Relaxed structures from a DFT study of these cases:
- tetrakis(dimethylamido)hafnium adsorbed on a full inhibitor layer of acetylacetone (enol) (bound by Hacac → C5H7O2* + ½ H2; 3.4 per nm²) on bare TiN(100)
- the reaction [C5H7O2]* + Hf(NMe2)4 → NMe2* + [C5H7O2]Hf(NMe2)3* (Hf(NMe2)4 = tetrakis(dimethylamido)hafnium) at a full inhibitor layer of acetylacetone (enol) (bound by Hacac → C5H7O2* + ½ H2; 3.4 per nm²) on bare TiN(100)
- tetrakis(dimethylamido)hafnium adsorbed on a full inhibitor layer of acetylacetone (enol) (bound by Hacac → C5H7O2* + ½ H2; 3.4 per nm²), less one molecule per cell, on bare TiN(100)
- the reaction [C5H7O2]* + Hf(NMe2)4 → NMe2* + [C5H7O2]Hf(NMe2)3* (Hf(NMe2)4 = tetrakis(dimethylamido)hafnium) at a full inhibitor layer of acetylacetone (enol) (bound by Hacac → C5H7O2* + ½ H2; 3.4 per nm²), less one molecule per cell, on bare TiN(100)

They can include metastable forms and reference structures, such as a clean host or a free molecule. Learned potentials proposed many of the starting structures, and made any amorphous part.

A slab (C33H59HfN84O10Ti80), relaxed in r2SCAN+rVV10 with the first 80 atoms held:
267
Lattice="13.3585 0 0 0 13.3585 0 0 0 30" pbc="T T F"
N 0 0 6
N 6.679 0 6
Ti 4.676 0.668 6
Ti 11.355 0.668 6
N 2.672 1.336 6
N 9.351 1.336 6
Ti 0.668 2.004 6
Ti 7.347 2.004 6
N 5.343 2.672 6
N 12.023 2.672 6
Ti 3.34 3.34 6
Ti 10.019 3.34 6
N 1.336 4.008 6
N 8.015 4.008 6
Ti 6.011 4.676 6
Ti 12.691 4.676 6
N 4.008 5.343 6
N 10.687 5.343 6
Ti 2.004 6.011 6
Ti 8.683 6.011 6
N 0 6.679 6
N 6.679 6.679 6
Ti 4.676 7.347 6
Ti 11.355 7.347 6
N 2.672 8.015 6
N 9.351 8.015 6
Ti 0.668 8.683 6
Ti 7.347 8.683 6
N 5.343 9.351 6
N 12.023 9.351 6
Ti 3.34 10.019 6
Ti 10.019 10.019 6
N 1.336 10.687 6
N 8.015 10.687 6
Ti 6.011 11.355 6
Ti 12.691 11.355 6
N 4.008 12.023 6
N 10.687 12.023 6
Ti 2.004 12.691 6
Ti 8.683 12.691 6
Ti 0 0 8.112
Ti 6.679 0 8.112
N 4.676 0.668 8.112
N 11.355 0.668 8.112
Ti 2.672 1.336 8.112
Ti 9.351 1.336 8.112
N 0.668 2.004 8.112
N 7.347 2.004 8.112
Ti 5.343 2.672 8.112
Ti 12.023 2.672 8.112
N 3.34 3.34 8.112
N 10.019 3.34 8.112
Ti 1.336 4.008 8.112
Ti 8.015 4.008 8.112
N 6.011 4.676 8.112
N 12.691 4.676 8.112
Ti 4.008 5.343 8.112
Ti 10.687 5.343 8.112
N 2.004 6.011 8.112
N 8.683 6.011 8.112
Ti 0 6.679 8.112
Ti 6.679 6.679 8.112
N 4.676 7.347 8.112
N 11.355 7.347 8.112
Ti 2.672 8.015 8.112
Ti 9.351 8.015 8.112
N 0.668 8.683 8.112
N 7.347 8.683 8.112
Ti 5.343 9.351 8.112
Ti 12.023 9.351 8.112
N 3.34 10.019 8.112
N 10.019 10.019 8.112
Ti 1.336 10.687 8.112
Ti 8.015 10.687 8.112
N 6.011 11.355 8.112
N 12.691 11.355 8.112
Ti 4.008 12.023 8.112
Ti 10.687 12.023 8.112
N 2.004 12.691 8.112
N 8.683 12.691 8.112
N 0.001 0.002 10.244
N 6.678 0.005 10.243
Ti 4.644 0.66 10.216
Ti 11.321 0.651 10.221
Ti 0.698 2.009 10.232
Ti 7.377 2.012 10.233
N 5.345 2.674 10.237
N 12.024 2.669 10.239
Ti 3.309 3.339 10.226
Ti 9.99 3.334 10.232
Ti 6.046 4.69 10.224
Ti 12.724 4.682 10.222
N 4.006 5.343 10.242
N 10.689 5.339 10.243
Ti 1.976 6.022 10.233
Ti 8.658 5.997 10.22
Ti 11.376 7.342 10.228
Ti 4.665 7.353 10.231
N 9.357 8.013 10.237
Ti 0.691 8.67 10.229
Ti 7.343 8.659 10.212
N 5.336 9.352 10.237
N 12.027 9.35 10.239
Ti 3.316 10.029 10.229
Ti 10.018 10.047 10.211
N 8.006 10.687 10.233
Ti 5.99 11.36 10.23
Ti 12.695 11.351 10.229
Ti 2.033 12.68 10.23
Ti 8.708 12.697 10.22
N 2.672 1.333 10.26
N 9.352 1.336 10.261
N 1.336 4.01 10.268
N 8.015 4.005 10.269
N 6.67 6.681 10.254
N 13.356 6.683 10.263
N 2.674 8.016 10.269
N 1.331 10.687 10.263
N 4.01 12.018 10.262
N 10.695 12.02 10.256
Ti 5.352 2.674 12.208
Ti 12.026 2.667 12.211
Ti 4.009 5.357 12.217
Ti 10.687 5.35 12.22
Ti 9.347 8.021 12.218
Ti 5.342 9.348 12.221
Ti 12.018 9.353 12.223
Ti 8.011 10.683 12.229
Ti 0.004 13.349 12.223
Ti 6.681 13.354 12.224
N 4.704 0.671 12.305
N 11.381 0.668 12.319
N 3.357 3.349 12.329
N 10.036 3.345 12.346
N 5.988 4.67 12.327
N 12.667 4.666 12.326
N 2.019 6.009 12.315
N 8.704 6.022 12.323
N 4.672 7.35 12.331
N 0.651 8.69 12.305
N 7.35 8.7 12.332
N 3.352 10.019 12.303
N 10.01 10.002 12.325
N 6.027 11.351 12.349
N 12.689 11.357 12.328
N 1.991 12.699 12.314
N 8.662 12.679 12.32
Ti 2.668 1.341 12.39
Ti 9.343 1.334 12.394
N 0.653 1.99 12.361
N 7.331 1.99 12.364
Ti 1.337 4.011 12.421
Ti 8.015 4.016 12.432
Ti 0.002 6.676 12.413
Ti 6.687 6.682 12.397
N 11.33 7.357 12.359
Ti 2.665 8.025 12.443
Ti 1.329 10.686 12.42
Ti 4.009 12.029 12.408
Ti 10.676 12.022 12.398
O 9.601 1.131 14.384
O 2.97 1.225 14.368
O 1.242 4.058 14.413
O 7.908 4.087 14.429
O 13.324 6.648 14.38
O 6.703 6.685 14.352
O 2.64 8.083 14.405
O 1.362 10.68 14.36
O 4.123 11.936 14.442
O 10.7 11.86 14.41
H 8.532 11.098 14.547
H 6.971 10.208 14.743
H 5.175 3.201 14.778
H 11.844 2.99 14.865
H 8.448 8.246 14.964
H 9.957 9.191 15.018
C 3.951 1.465 15.146
H 3.485 3.56 15.146
C 10.548 1.325 15.209
H 10.171 3.439 15.19
C 7.777 10.743 15.272
C 4.316 2.904 15.399
C 10.961 2.745 15.472
C 11.15 12.287 15.52
C 4.565 12.434 15.519
C 0.704 4.019 15.564
C 7.471 4.138 15.62
C 13.07 6.325 15.577
C 6.539 6.464 15.589
C 9.119 8.815 15.627
C 1.665 10.648 15.593
H 0.716 1.888 15.707
C 2.524 8.285 15.654
H 7.34 11.647 15.7
C 4.673 0.456 15.788
H 7.421 2.017 15.822
H 5.182 8.084 15.802
C 11.215 0.285 15.873
H 11.597 7.82 15.947
H 12.387 10.603 15.967
H 0.523 12.395 16.044
C 13.34 5.07 16.143
H 3.509 6.427 16.074
H 2.245 12.642 16.063
C 6.867 5.256 16.216
C 2.142 9.503 16.243
H 5.217 10.505 16.233
N 8.417 9.913 16.271
C 1.464 11.933 16.347
C 0.9 2.75 16.353
C 7.631 2.889 16.445
H 4.64 3.063 16.428
C 12.484 7.409 16.433
C 5.973 7.601 16.38
H 9.518 8.118 16.366
H 11.272 2.901 16.505
H 13.208 8.227 16.507
H 6.749 8.359 16.543
C 11.642 11.229 16.465
H 5.297 0.747 16.626
C 2.809 7.112 16.554
C 4.936 11.482 16.62
H 11.806 0.546 16.743
H 1.94 2.672 16.681
H 1.886 6.554 16.731
H 10.797 10.579 16.713
H 8.665 2.791 16.784
H 8.387 13.248 16.93
H 0.257 2.709 17.231
H 13.005 4.921 17.162
H 5.73 11.889 17.249
H 6.984 2.895 17.321
H 6.604 5.165 17.263
H 5.585 7.287 17.345
H 2.227 9.557 17.323
H 4.063 11.342 17.263
H 12.232 7.064 17.434
H 12.055 11.64 17.384
H 1.479 11.794 17.428
H 3.2 7.429 17.521
C 8.512 0.072 17.999
H 9.368 0.751 18.108
Hf 8.404 10.251 18.303
H 7.621 0.605 18.37
H 8.717 7.36 18.48
H 10.441 7.057 18.63
N 8.718 12.196 18.716
C 9.604 7.615 19.072
N 9.846 9.043 19.062
H 6.765 7.747 19.324
H 11.946 8.935 19.265
N 6.646 9.853 19.316
H 5.117 8.387 19.361
H 4.762 10.797 19.544
H 6.159 11.883 19.606
C 6.147 8.556 19.717
C 11.07 9.398 19.744
H 11.22 10.48 19.722
C 5.806 10.888 19.885
H 9.444 7.226 20.089
C 8.969 12.41 20.129
H 9.916 12.942 20.299
H 8.166 12.992 20.605
H 9.033 11.453 20.665
H 6.127 8.453 20.813
H 11.065 9.077 20.797
H 5.787 10.833 20.986

A slab (C33H59HfN84O10Ti80), relaxed in r2SCAN+rVV10 with the first 80 atoms held:
267
Lattice="13.3585 0 0 0 13.3585 0 0 0 30" pbc="T T F"
N 0 0 6
N 6.679 0 6
Ti 4.676 0.668 6
Ti 11.355 0.668 6
N 2.672 1.336 6
N 9.351 1.336 6
Ti 0.668 2.004 6
Ti 7.347 2.004 6
N 5.343 2.672 6
N 12.023 2.672 6
Ti 3.34 3.34 6
Ti 10.019 3.34 6
N 1.336 4.008 6
N 8.015 4.008 6
Ti 6.011 4.676 6
Ti 12.691 4.676 6
N 4.008 5.343 6
N 10.687 5.343 6
Ti 2.004 6.011 6
Ti 8.683 6.011 6
N 0 6.679 6
N 6.679 6.679 6
Ti 4.676 7.347 6
Ti 11.355 7.347 6
N 2.672 8.015 6
N 9.351 8.015 6
Ti 0.668 8.683 6
Ti 7.347 8.683 6
N 5.343 9.351 6
N 12.023 9.351 6
Ti 3.34 10.019 6
Ti 10.019 10.019 6
N 1.336 10.687 6
N 8.015 10.687 6
Ti 6.011 11.355 6
Ti 12.691 11.355 6
N 4.008 12.023 6
N 10.687 12.023 6
Ti 2.004 12.691 6
Ti 8.683 12.691 6
Ti 0 0 8.112
Ti 6.679 0 8.112
N 4.676 0.668 8.112
N 11.355 0.668 8.112
Ti 2.672 1.336 8.112
Ti 9.351 1.336 8.112
N 0.668 2.004 8.112
N 7.347 2.004 8.112
Ti 5.343 2.672 8.112
Ti 12.023 2.672 8.112
N 3.34 3.34 8.112
N 10.019 3.34 8.112
Ti 1.336 4.008 8.112
Ti 8.015 4.008 8.112
N 6.011 4.676 8.112
N 12.691 4.676 8.112
Ti 4.008 5.343 8.112
Ti 10.687 5.343 8.112
N 2.004 6.011 8.112
N 8.683 6.011 8.112
Ti 0 6.679 8.112
Ti 6.679 6.679 8.112
N 4.676 7.347 8.112
N 11.355 7.347 8.112
Ti 2.672 8.015 8.112
Ti 9.351 8.015 8.112
N 0.668 8.683 8.112
N 7.347 8.683 8.112
Ti 5.343 9.351 8.112
Ti 12.023 9.351 8.112
N 3.34 10.019 8.112
N 10.019 10.019 8.112
Ti 1.336 10.687 8.112
Ti 8.015 10.687 8.112
N 6.011 11.355 8.112
N 12.691 11.355 8.112
Ti 4.008 12.023 8.112
Ti 10.687 12.023 8.112
N 2.004 12.691 8.112
N 8.683 12.691 8.112
N 0 0 10.244
N 6.679 0.006 10.238
Ti 11.321 0.649 10.223
Ti 4.643 0.66 10.213
Ti 0.697 2.007 10.228
Ti 7.377 2.016 10.23
N 5.344 2.676 10.236
N 12.022 2.669 10.239
Ti 3.306 3.339 10.228
Ti 9.987 3.335 10.231
Ti 6.049 4.694 10.222
Ti 12.724 4.683 10.221
N 4.007 5.342 10.242
N 10.688 5.34 10.245
Ti 1.974 6.02 10.229
Ti 8.656 6 10.226
Ti 11.376 7.343 10.23
Ti 4.67 7.352 10.232
N 9.358 8.014 10.239
Ti 0.688 8.673 10.231
Ti 7.345 8.654 10.21
N 5.337 9.352 10.238
N 12.028 9.35 10.239
Ti 3.313 10.028 10.228
Ti 10.025 10.044 10.21
N 8.008 10.688 10.234
Ti 12.696 11.349 10.237
Ti 5.988 11.36 10.22
Ti 2.026 12.676 10.229
Ti 8.71 12.704 10.214
N 2.671 1.332 10.26
N 9.353 1.338 10.261
N 1.335 4.009 10.267
N 8.015 4.008 10.27
N 6.672 6.682 10.257
N 13.356 6.684 10.263
N 2.675 8.014 10.263
N 1.33 10.686 10.273
N 4.009 12.017 10.259
N 10.695 12.02 10.26
Ti 5.351 2.672 12.205
Ti 12.025 2.667 12.208
Ti 4.008 5.352 12.218
Ti 10.686 5.351 12.224
Ti 9.349 8.022 12.226
Ti 5.346 9.351 12.221
Ti 12.018 9.357 12.226
Ti 8.014 10.686 12.207
Ti 0 13.344 12.223
Ti 6.682 13.356 12.215
N 4.702 0.676 12.301
N 11.378 0.672 12.325
N 3.357 3.347 12.338
N 10.035 3.35 12.345
N 5.987 4.673 12.331
N 12.665 4.666 12.324
N 2.018 6.002 12.305
N 8.703 6.023 12.332
N 4.678 7.348 12.329
N 0.654 8.69 12.307
N 7.352 8.707 12.337
N 3.356 10.016 12.308
N 10.007 10.007 12.332
N 6.035 11.351 12.347
N 1.99 12.693 12.318
N 8.658 12.68 12.322
Ti 2.665 1.343 12.377
Ti 9.339 1.342 12.389
N 0.651 1.987 12.351
N 7.328 1.992 12.358
Ti 1.333 4.009 12.423
Ti 8.013 4.021 12.432
Ti -0.001 6.675 12.416
Ti 6.687 6.685 12.407
N 11.334 7.357 12.359
Ti 2.669 8.016 12.416
Ti 1.336 10.677 12.441
N 12.691 11.355 12.353
Ti 4 12.029 12.384
Ti 10.662 12.026 12.404
O 2.926 1.233 14.388
O 9.561 1.21 14.385
O 1.204 4.034 14.4
O 7.865 4.085 14.426
O 0.02 6.659 14.374
O 6.71 6.742 14.384
O 2.689 8.002 14.369
O 1.453 10.622 14.418
O 4.127 12.017 14.388
O 10.631 11.951 14.417
H 8.706 8.303 14.843
H 10.425 8.785 14.83
H 11.721 3.116 14.941
H 5.061 3.294 14.917
C 10.469 1.408 15.247
C 3.903 1.5 15.151
H 3.338 3.572 15.182
H 10.04 3.511 15.281
C 4.794 12.534 15.336
H 6.404 11.145 15.402
C 10.848 2.833 15.548
C 4.179 2.946 15.472
C 9.516 8.745 15.456
C 11.149 12.383 15.493
C 0.715 4.036 15.576
C 7.357 4.104 15.592
C 13.295 6.419 15.613
C 6.572 6.485 15.617
H 10.816 6.508 15.598
C 2.814 8.254 15.604
C 1.996 10.631 15.568
C 4.752 0.526 15.699
H 0.534 1.911 15.69
H 9.236 9.784 15.656
H 12.585 10.837 15.736
H 1.871 12.756 15.669
H 7.456 1.976 15.765
C 11.149 0.367 15.898
H 9.125 6.103 15.908
H 3.977 6.505 16.014
H 12.28 8.258 15.998
H 5.601 8.355 16.011
C 5.685 11.596 16.094
C 0.152 5.155 16.193
C 6.743 5.214 16.185
C 2.597 9.516 16.175
C 0.807 2.743 16.344
C 10.005 6.597 16.336
C 11.827 11.346 16.338
C 7.515 2.851 16.414
C 1.898 11.909 16.356
H 5.45 0.852 16.459
H 4.428 3.086 16.525
H 2.308 6.413 16.534
C 3.172 7.083 16.474
C 12.967 7.577 16.502
C 6.292 7.667 16.503
H 5.075 10.778 16.49
H 11.155 2.97 16.586
H 11.091 10.597 16.641
H 11.767 0.627 16.75
H 1.838 2.562 16.657
N 9.736 7.987 16.667
H 0.522 8.142 16.713
H 7.243 8.185 16.662
H 8.507 2.836 16.877
H 6.214 12.092 16.903
H 0.984 11.912 16.953
H 2.739 12.024 17.041
H 0.172 2.748 17.229
H 6.774 2.792 17.211
H 6.47 5.11 17.227
H 13.253 5.057 17.241
H 10.316 6.029 17.221
H 2.864 9.627 17.22
H 8.627 11.789 17.234
H 12.277 11.767 17.236
H 12.529 7.255 17.445
H 3.455 7.381 17.483
H 5.907 7.379 17.48
H 7.785 10.274 17.6
C 8.344 11.107 18.051
Hf 9.703 8.622 18.633
H 12.481 9.574 18.722
H 7.638 11.64 18.707
H 10.53 12.461 18.73
N 9.495 10.624 18.784
H 8.566 5.831 18.862
H 6.863 6.115 19.232
H 0.091 8.218 19.301
C 10.208 11.69 19.445
C 12.575 8.844 19.535
C 7.89 6.332 19.562
N 8.146 7.754 19.613
N 11.363 8.062 19.678
H 11.092 11.303 19.956
H 6.15 8.302 20.051
H 9.576 12.188 20.195
H 12.298 6.316 20.424
C 7.173 8.436 20.438
H 8.017 5.861 20.55
H 12.809 9.4 20.457
H 7.383 9.507 20.476
C 11.505 7.035 20.685
H 10.572 6.481 20.803
H 7.178 8.056 21.471
H 11.767 7.46 21.666

A slab (C25H35N80O10Ti80), relaxed in r2SCAN+rVV10 with the first 80 atoms held:
230
Lattice="13.3585 0 0 0 13.3585 0 0 0 25" pbc="T T F"
N 0 0 6
N 6.679 0 6
Ti 4.676 0.668 6
Ti 11.355 0.668 6
N 2.672 1.336 6
N 9.351 1.336 6
Ti 0.668 2.004 6
Ti 7.347 2.004 6
N 5.343 2.672 6
N 12.023 2.672 6
Ti 3.34 3.34 6
Ti 10.019 3.34 6
N 1.336 4.008 6
N 8.015 4.008 6
Ti 6.011 4.676 6
Ti 12.691 4.676 6
N 4.008 5.343 6
N 10.687 5.343 6
Ti 2.004 6.011 6
Ti 8.683 6.011 6
N 0 6.679 6
N 6.679 6.679 6
Ti 4.676 7.347 6
Ti 11.355 7.347 6
N 2.672 8.015 6
N 9.351 8.015 6
Ti 0.668 8.683 6
Ti 7.347 8.683 6
N 5.343 9.351 6
N 12.023 9.351 6
Ti 3.34 10.019 6
Ti 10.019 10.019 6
N 1.336 10.687 6
N 8.015 10.687 6
Ti 6.011 11.355 6
Ti 12.691 11.355 6
N 4.008 12.023 6
N 10.687 12.023 6
Ti 2.004 12.691 6
Ti 8.683 12.691 6
Ti 0 0 8.112
Ti 6.679 0 8.112
N 4.676 0.668 8.112
N 11.355 0.668 8.112
Ti 2.672 1.336 8.112
Ti 9.351 1.336 8.112
N 0.668 2.004 8.112
N 7.347 2.004 8.112
Ti 5.343 2.672 8.112
Ti 12.023 2.672 8.112
N 3.34 3.34 8.112
N 10.019 3.34 8.112
Ti 1.336 4.008 8.112
Ti 8.015 4.008 8.112
N 6.011 4.676 8.112
N 12.691 4.676 8.112
Ti 4.008 5.343 8.112
Ti 10.687 5.343 8.112
N 2.004 6.011 8.112
N 8.683 6.011 8.112
Ti 0 6.679 8.112
Ti 6.679 6.679 8.112
N 4.676 7.347 8.112
N 11.355 7.347 8.112
Ti 2.672 8.015 8.112
Ti 9.351 8.015 8.112
N 0.668 8.683 8.112
N 7.347 8.683 8.112
Ti 5.343 9.351 8.112
Ti 12.023 9.351 8.112
N 3.34 10.019 8.112
N 10.019 10.019 8.112
Ti 1.336 10.687 8.112
Ti 8.015 10.687 8.112
N 6.011 11.355 8.112
N 12.691 11.355 8.112
Ti 4.008 12.023 8.112
Ti 10.687 12.023 8.112
N 2.004 12.691 8.112
N 8.683 12.691 8.112
N 0.001 0.002 10.245
N 6.678 0.005 10.24
Ti 4.644 0.661 10.216
Ti 11.324 0.65 10.224
Ti 0.697 2.009 10.234
Ti 7.376 2.013 10.23
N 5.344 2.675 10.236
N 12.024 2.669 10.24
Ti 3.308 3.34 10.229
Ti 9.99 3.334 10.232
Ti 6.046 4.692 10.226
Ti 12.725 4.682 10.223
N 4.007 5.343 10.243
N 10.688 5.338 10.243
Ti 1.977 6.021 10.23
Ti 8.654 5.996 10.22
Ti 11.377 7.341 10.223
Ti 4.67 7.352 10.231
N 9.357 8.013 10.237
Ti 0.686 8.672 10.228
Ti 7.34 8.655 10.208
N 12.027 9.35 10.238
N 5.336 9.353 10.237
Ti 3.315 10.027 10.227
Ti 10.024 10.046 10.207
N 8.007 10.687 10.234
Ti 5.988 11.361 10.222
Ti 12.693 11.351 10.232
Ti 2.027 12.679 10.229
Ti 8.71 12.703 10.214
N 2.672 1.333 10.263
N 9.353 1.337 10.259
N 1.336 4.01 10.27
N 8.015 4.005 10.269
N 6.671 6.681 10.26
N 13.356 6.683 10.264
N 2.674 8.015 10.266
N 1.33 10.687 10.266
N 4.008 12.018 10.26
N 10.695 12.021 10.259
Ti 5.354 2.674 12.208
Ti 12.028 2.668 12.213
Ti 10.686 5.348 12.219
Ti 4.011 5.356 12.219
Ti 9.346 8.019 12.211
Ti 5.347 9.35 12.222
Ti 12.013 9.356 12.224
Ti 8.016 10.685 12.208
Ti 0.002 13.345 12.226
Ti 6.682 13.353 12.22
N 4.703 0.672 12.3
N 11.381 0.669 12.323
N 3.358 3.348 12.335
N 10.038 3.347 12.343
N 5.988 4.674 12.332
N 12.667 4.668 12.328
N 2.019 6.009 12.311
N 8.704 6.022 12.326
N 4.677 7.351 12.332
N 0.65 8.689 12.302
N 7.353 8.707 12.338
N 3.352 10.019 12.299
N 10.006 9.999 12.334
N 6.034 11.35 12.35
N 12.685 11.356 12.338
N 1.991 12.696 12.318
N 8.658 12.677 12.32
Ti 2.67 1.344 12.388
Ti 9.344 1.34 12.392
N 0.655 1.99 12.366
N 7.33 1.99 12.356
Ti 1.338 4.015 12.429
Ti 8.01 4.015 12.433
Ti 0.002 6.681 12.417
Ti 6.684 6.681 12.415
N 11.328 7.356 12.354
Ti 2.666 8.021 12.429
Ti 1.326 10.678 12.427
Ti 3.995 12.024 12.393
Ti 10.666 12.024 12.407
O 2.994 1.224 14.4
O 9.59 1.176 14.372
O 1.248 4.075 14.419
O 7.891 4.057 14.421
O 6.753 6.728 14.381
O 13.335 6.665 14.378
O 2.673 8.08 14.376
O 1.37 10.634 14.378
O 10.613 11.888 14.417
O 4.107 11.974 14.402
H 5.249 3.198 14.832
H 11.87 2.925 14.86
C 3.999 1.465 15.135
H 3.537 3.563 15.122
C 10.498 1.336 15.243
H 10.231 3.467 15.218
C 4.356 2.906 15.407
H 6.274 10.947 15.424
C 4.791 12.466 15.353
C 10.988 2.734 15.49
C 0.754 4.066 15.59
C 13.099 6.366 15.586
C 6.895 6.59 15.634
C 2.713 8.307 15.624
C 1.741 10.624 15.592
C 10.991 12.282 15.562
C 4.811 0.464 15.698
C 7.602 4.183 15.651
H 0.746 1.937 15.753
H 7.625 2.06 15.893
H 11.527 7.772 15.887
C 11.063 0.268 15.956
H 4.088 6.718 16.011
H 12.161 10.561 16.031
H 2.189 12.66 15.959
H 5.814 8.373 16.113
C 5.627 11.484 16.123
C 0.065 5.136 16.178
C 2.325 9.515 16.225
H 0.499 12.264 16.162
C 7.208 5.382 16.266
H 7.558 8.505 16.278
H 5.528 0.774 16.448
C 0.95 2.802 16.388
C 12.431 7.437 16.403
C 1.51 11.899 16.352
C 7.739 2.95 16.51
H 11.328 2.881 16.515
H 4.631 3.058 16.453
H 2.431 6.388 16.492
C 3.203 7.165 16.471
C 6.705 7.84 16.45
H 13.103 8.298 16.467
C 11.406 11.19 16.51
H 4.96 10.74 16.568
H 1.993 2.713 16.7
H 10.539 10.553 16.707
H 11.619 0.498 16.857
H 6.23 11.95 16.901
H 8.736 2.91 16.958
H 13.111 5.001 17.206
H 0.32 2.775 17.276
H 7.015 2.949 17.326
H 7.144 5.368 17.348
H 2.49 9.598 17.293
H 12.176 7.105 17.408
H 1.668 11.788 17.425
H 3.428 7.465 17.494
H 6.633 7.638 17.518
H 11.788 11.57 17.455
